Relaxed crystal structures

HoCrO4 (I41/amd), relaxed in PBE:
{"group": "I4_1/amd", "origin": 2, "cell": {"a": 7.146, "c": 6.247}, "sites": [["Ho", "4a", 0, 0.75, 0.125], ["Cr", "4b", 0, 0.25, 0.375], ["O", "16h", 0, 0.0668, 0.2004]]}

MnCrO4 (Cmmm), relaxed in PBE:
{"group": "Cmmm", "cell": {"a": 6.308, "b": 6.279, "c": 2.882}, "sites": [["Cr", "2a", 0, 0, 0], ["Mn", "2c", 0.5, 0, 0.5], ["O", "4g", 0.3055, 0, 0], ["O", "4j", 0, 0.1948, 0.5]]}

CrV2O6 (P42/mnm), relaxed in PBE:
{"group": "P4_2/mnm", "cell": {"a": 4.555, "c": 8.574}, "sites": [["Cr", "2a", 0, 0, 0], ["V", "4e", 0, 0, 0.3338], ["O", "4f", 0.303, 0.303, 0], ["O", "8j", 0.3022, 0.3022, 0.3288]]}
